Computed properties of CaCu5AlGa (Cmcm)

CaCu5AlGa was derived from CaPd5Al2 (I4/mmm; itself a constructed crystal) by replacing 50% of the Al by Ga in an ordered pattern, then rearranging the Ga and Al atoms into a pattern of space group Cmcm, then replacing Pd by Cu.

Structure relaxed by r2SCAN in the program VASP. Relaxed separately: the machine-learned potential PET-OMat-S.

Computing times, on virtual CPUs of a shared Intel Xeon server
Method | k-points | One run
r2SCAN (VASP) | 5×5×5 | 4 min on 16 CPUs
PET-OMat-S | n/a | under 1 s on 1 CPU
One run is the wall time to compute the 16-atom cell from scratch, at fixed geometry with those k-points, plus any analysis of its bands, orbitals and charges, which differs between methods.

The cell's proportions changed by 26% as it relaxed. A machine-learned potential finds that this structure, once disturbed, distorts and gains at least 41 meV per atom. The density of states is a broadened average over interpolated bands, and can be 20% or more from the value at the Fermi level itself.

Orthorhombic, Cmcm (No. 63), with a = 5.454 Å, b = 13.135 Å, c = 6.543 Å
Ga 4c (0, 0.0221, 3/4)
Al 4c (0, 0.4552, 1/4)
Ca 4c (0, 0.2378, 3/4)
Cu 4c (0, 0.2467, 1/4), 16h (0.250, 0.0999, 0.051)

Method | Formation energy (eV/atom) | Volume per atom (Å³) | Density of states within 0.4 eV of E_F (states/eV per atom)
r2SCAN | −0.041 | 14.65 | 0.30
PET-OMat-S | −0.061 | 14.98 | n/a

It has no band gap in r2SCAN, and the states at the Fermi level are mainly Cu d and Cu p.

At 0 K, PET-OMat-S finds it unstable, with imaginary vibration at the zone centre (down to 44i cm⁻¹).